Computed properties of CaAlSbS (R3m)

CaAlSbS was modelled from CdAlSbS (R3m; itself a constructed crystal) by replacing Cd by Ca.

r2SCAN: meta-GGA DFT (VASP), gave the structure
HSE06: hybrid DFT (VASP), at the r2SCAN geometry
PBEsol: plane-wave DFT (Quantum ESPRESSO), relaxed for itself
RPA@r2SCAN: random-phase approximation (VASP), at the r2SCAN geometry

Computing times, on virtual CPUs of a shared Intel Xeon server
Method | k-points | One run
r2SCAN (VASP) | 9×9×9 | not given
r2SCAN (GPAW) | 9×9×9 | 4.8 min on 8 CPUs
PBEsol (Quantum ESPRESSO) | 9×9×9 | not given
SCAN (VASP) | 9×9×9 | not given
TASK (VASP) | 9×9×9 | not given
HSE06 (VASP) | 5×5×5 | not given
HSEsol (VASP) | 5×5×5 | not given
RPA@r2SCAN (VASP) | n/a | not given
One run is the wall time to compute the 4-atom cell from scratch, at fixed geometry with those k-points, plus any analysis of its bands, orbitals and charges, which differs between methods. The RPA's time for a cell covers about twenty starts of its program, on the primitive cell and several k-meshes, which count as one run.

Spin-orbit coupling is left out of the properties listed below, though the crystal holds Sb. The formation energy's elemental references include the S8 molecule. The RPA's numerical error is about 5 meV per atom in a crystal with a clear gap and 15 in one without, or at times three times that, so it doesn't resolve smaller differences.

Property | Method and value
Band gap (eV) | r2SCAN gives 1.70, HSE06 gives 2.06, PBEsol gives 1.35
Formation energy (eV/atom) | r2SCAN gives −1.150, PBEsol gives −0.967, RPA@r2SCAN gives −1.199
Volume per atom (Å³) | r2SCAN gives 30.61, PBEsol gives 29.89
Harmonic-mean electron mass (m_e) | r2SCAN gives 0.806

In r2SCAN the gap is indirect; the valence edge is mainly Sb p. TASK in the program VASP disagrees on the harmonic-mean electron mass, giving 0.392 m_e.

At 0 K, the machine-learned potential PET-OMat-S finds almost no stiffness against one strain.

The crystal is trigonal, R3m (No. 160, hexagonal axes), with a = 4.423 Å, c = 21.681 Å. Its sites are Al 3a (0, 0, 0.4865); S 3a (0, 0, 0.3792); Ca 3a (0, 0, 0.0051); Sb 3a (0, 0, 0.8605). Ca has 3 S at 2.70 and 1 Sb at 3.14 Å; Al has 1 S at 2.33 and 3 Sb at 2.70 Å.